Relaxed surfaces of CsBaBi (Pnma)

Miller indices refer to the conventional cell with roughly a = 9.9 Å, b = 5.9 Å, c = 10.2 Å. A slab's termination, or an adsorbate's site, needn't be the most stable one. Unless it was free, the lattice is the bulk crystal's, which may come from another functional.

A (101) slab (8 Ba, 8 Bi and 8 Cs atoms), relaxed in r2SCAN+rVV10:
24
Lattice="5.9152 0 0 0 14.1456 0 0 0 28.1306" pbc="T T F"
Cs 4.436 12.678 7.698
Cs 1.479 6.476 8.228
Bi 1.479 10.168 8.703
Ba 4.436 3.037 8.8
Bi 1.479 1.508 9.523
Ba 4.436 9.176 10.171
Bi 4.436 5.724 11.017
Ba 1.479 12.503 11.163
Ba 1.479 4.073 12.001
Cs 4.436 1.232 12.7
Bi 4.436 11.444 12.933
Cs 1.479 8.468 12.97
Bi 1.479 2.701 15.198
Cs 4.436 5.678 15.161
Cs 1.479 12.913 15.43
Ba 4.436 10.073 16.13
Ba 4.436 1.642 16.967
Bi 1.479 8.421 17.113
Ba 1.479 4.97 17.959
Bi 4.436 12.637 18.608
Ba 1.479 11.109 19.331
Bi 4.436 3.977 19.428
Cs 4.436 7.669 19.902
Cs 1.479 1.468 20.432

A (100) slab (8 Ba, 8 Bi and 8 Cs atoms), relaxed in r2SCAN+rVV10:
24
Lattice="5.9152 0 0 0 10.1697 0 0 0 35.9051" pbc="T T F"
Cs 1.479 8.29 8.378
Ba 1.479 4.087 9.619
Bi 4.436 6.05 10.028
Bi 1.479 0.986 11.072
Ba 4.436 9.34 11.499
Cs 4.436 3.291 12.948
Cs 1.479 6.885 13.106
Ba 1.479 0.865 14.58
Bi 4.436 9.174 15.052
Bi 1.479 4.098 15.932
Ba 4.436 5.951 16.443
Cs 4.436 1.8 17.881
Cs 1.479 8.369 18.024
Ba 1.479 4.218 19.462
Bi 4.436 6.071 19.974
Bi 1.479 0.996 20.853
Ba 4.436 9.305 21.325
Cs 4.436 3.285 22.799
Cs 1.479 6.879 22.957
Ba 1.479 0.83 24.406
Bi 4.436 9.184 24.834
Bi 1.479 4.12 25.877
Ba 4.436 6.083 26.286
Cs 4.436 1.879 27.527

A (001) slab (8 Ba, 8 Bi and 8 Cs atoms), relaxed in r2SCAN+rVV10:
24
Lattice="5.9152 0 0 0 9.8323 0 0 0 35.2127" pbc="T T F"
Cs 4.436 0.505 7.984
Ba 1.479 6.119 9.059
Bi 1.479 2.739 9.187
Bi 4.436 7.042 10.772
Ba 4.436 3.432 10.912
Cs 1.479 9.798 11.821
Cs 1.479 4.913 13.299
Bi 4.436 2.03 14.148
Ba 4.436 8.327 14.126
Ba 1.479 1.483 15.971
Bi 1.479 7.776 15.997
Cs 4.436 4.844 16.908
Cs 4.436 9.76 18.305
Bi 1.479 2.86 19.216
Ba 1.479 6.399 19.241
Ba 4.436 3.411 21.087
Bi 4.436 6.946 21.065
Cs 1.479 9.829 21.914
Cs 1.479 4.882 23.392
Ba 4.436 8.348 24.301
Bi 4.436 2.126 24.441
Bi 1.479 7.655 26.026
Ba 1.479 1.203 26.154
Cs 4.436 5.421 27.228

A (201) slab (12 Ba, 12 Bi and 12 Cs atoms), relaxed in r2SCAN+rVV10:
36
Lattice="5.9152 0 0 0 22.5912 0 0 0 28.6948" pbc="T T F"
Ba 4.436 4.132 8.153
Ba 1.479 21.758 8.524
Cs 1.479 7.832 8.578
Bi 1.479 2.554 8.66
Cs 1.479 17.55 9.265
Bi 4.436 20.243 9.783
Bi 1.479 11.298 10.079
Cs 4.436 13.948 10.295
Bi 4.436 6.283 10.955
Ba 4.436 9.848 11.142
Cs 4.436 1.343 11.361
Ba 1.479 4.451 11.579
Ba 4.436 18.096 12.617
Bi 1.479 16.23 12.948
Cs 1.479 21.015 13.003
Ba 1.479 12.712 13.181
Cs 1.479 8.379 13.688
Bi 1.479 2.227 14.249
Bi 4.436 11.208 14.446
Cs 4.436 5.056 15.007
Ba 4.436 0.724 15.514
Cs 4.436 15.012 15.692
Bi 4.436 19.796 15.747
Ba 1.479 17.931 16.078
Ba 4.436 8.985 17.116
Cs 1.479 12.092 17.334
Ba 1.479 3.588 17.553
Bi 1.479 7.152 17.739
Cs 1.479 22.079 18.399
Bi 4.436 2.137 18.616
Bi 1.479 15.783 18.912
Cs 4.436 18.476 19.43
Bi 4.436 10.881 20.035
Cs 4.436 5.603 20.117
Ba 4.436 14.268 20.171
Ba 1.479 9.303 20.541

A (011) slab (12 Ba, 12 Bi and 12 Cs atoms), relaxed in r2SCAN+rVV10:
36
Lattice="9.8323 0 0 0 11.7649 0 0 0 30.962" pbc="T T F"
Cs 5.545 5.051 8.212
Cs 9.204 10.933 8.212
Ba 3.423 1.45 9.621
Ba 1.493 7.332 9.621
Bi 6.799 1.653 9.758
Bi 7.95 7.536 9.758
Bi 2.255 4.311 11.109
Ba 8.529 4.348 11.12
Bi 2.661 10.193 11.109
Ba 6.219 10.23 11.12
Cs 9.749 0.79 12.597
Cs 4.999 6.672 12.597
Cs 5.041 2.169 13.39
Cs 9.707 8.051 13.39
Ba 1.568 4.398 14.605
Ba 3.348 10.28 14.605
Bi 7.901 4.533 14.68
Bi 6.847 10.416 14.68
Bi 1.931 1.283 16.282
Bi 2.985 7.166 16.282
Ba 8.264 1.419 16.357
Ba 6.484 7.302 16.357
Cs 4.791 3.648 17.572
Cs 0.125 9.53 17.572
Cs 0.083 5.027 18.365
Cs 4.833 10.909 18.365
Ba 1.303 1.469 19.842
Ba 3.613 7.351 19.842
Bi 7.578 1.506 19.853
Bi 7.171 7.389 19.853
Bi 3.034 4.163 21.204
Bi 1.883 10.046 21.204
Ba 6.41 4.367 21.341
Ba 8.339 10.249 21.341
Cs 4.287 0.766 22.75
Cs 0.629 6.648 22.75
